Relaxed structures: Im-3m Ta(110) on F-43m GaSb(110)

17 cells of Ta(110) on 5 of GaSb(110), with [3-35] along [1-11]; the film is strained by +3.4% and −2.1% in the plane and −0.6% along its normal. The learned potential PET-MAD placed the film on the substrate, for up to three pairs of terminations. DFT then relaxed up to 6 Å on each side of the interface, with the rest of the substrate held and the rest of the film rigid, and the same atoms of each slab alone.

The strained slab of Im-3m Ta(110) alone (Ta85), relaxed in r2SCAN+rVV10:
85
Lattice="-8.6404 6.1097 0 -4.3202 -12.2194 0 0 0 22.4" pbc="T T F"
Ta -6.952 -10.173 6.666
Ta -3.647 -9.813 6.666
Ta -8.73 -8.016 6.666
Ta -5.427 -7.657 6.666
Ta -10.51 -5.86 6.666
Ta -7.205 -5.5 6.666
Ta -3.902 -5.141 6.666
Ta -8.985 -3.344 6.666
Ta -5.681 -2.985 6.666
Ta -2.377 -2.625 6.667
Ta -10.763 -1.187 6.666
Ta -7.46 -0.828 6.666
Ta -4.156 -0.469 6.666
Ta -0.852 -0.109 6.666
Ta -9.239 1.328 6.666
Ta -5.935 1.688 6.666
Ta -7.714 3.844 6.666
Ta -5.3 -9.994 8.878
Ta -7.079 -7.837 8.879
Ta -3.775 -7.478 8.879
Ta -12.162 -6.04 8.879
Ta -8.858 -5.681 8.878
Ta -5.554 -5.322 8.879
Ta -2.25 -4.962 8.879
Ta -10.637 -3.524 8.879
Ta -7.333 -3.165 8.879
Ta -4.029 -2.806 8.879
Ta -9.112 -1.009 8.879
Ta -5.808 -0.65 8.879
Ta -2.505 -0.29 8.879
Ta -7.587 1.507 8.879
Ta -4.283 1.866 8.879
Ta -9.366 3.663 8.879
Ta -6.062 4.023 8.879
Ta -6.951 -10.174 11.201
Ta -3.647 -9.815 11.201
Ta -8.73 -8.018 11.201
Ta -5.426 -7.659 11.201
Ta -10.509 -5.862 11.201
Ta -7.205 -5.502 11.201
Ta -3.902 -5.143 11.201
Ta -8.984 -3.346 11.201
Ta -5.68 -2.986 11.201
Ta -2.377 -2.627 11.201
Ta -10.763 -1.189 11.201
Ta -7.459 -0.83 11.201
Ta -4.156 -0.471 11.201
Ta -0.852 -0.111 11.201
Ta -9.238 1.326 11.201
Ta -5.935 1.686 11.201
Ta -7.713 3.842 11.201
Ta -5.3 -9.993 13.552
Ta -7.079 -7.837 13.552
Ta -3.775 -7.478 13.552
Ta -12.161 -6.04 13.552
Ta -8.858 -5.681 13.552
Ta -5.554 -5.321 13.552
Ta -2.25 -4.962 13.552
Ta -10.637 -3.524 13.552
Ta -7.333 -3.165 13.552
Ta -4.029 -2.806 13.552
Ta -9.112 -1.009 13.552
Ta -5.808 -0.649 13.552
Ta -2.504 -0.29 13.552
Ta -7.587 1.507 13.552
Ta -4.283 1.867 13.552
Ta -9.366 3.664 13.552
Ta -6.062 4.023 13.552
Ta -6.955 -10.176 15.74
Ta -3.651 -9.816 15.74
Ta -8.734 -8.019 15.74
Ta -5.43 -7.66 15.74
Ta -10.513 -5.863 15.74
Ta -7.209 -5.503 15.74
Ta -3.905 -5.144 15.74
Ta -8.988 -3.347 15.74
Ta -5.684 -2.988 15.74
Ta -2.38 -2.628 15.74
Ta -10.767 -1.191 15.74
Ta -7.463 -0.831 15.74
Ta -4.159 -0.472 15.74
Ta -0.856 -0.113 15.74
Ta -9.242 1.325 15.74
Ta -5.938 1.685 15.74
Ta -7.717 3.841 15.74
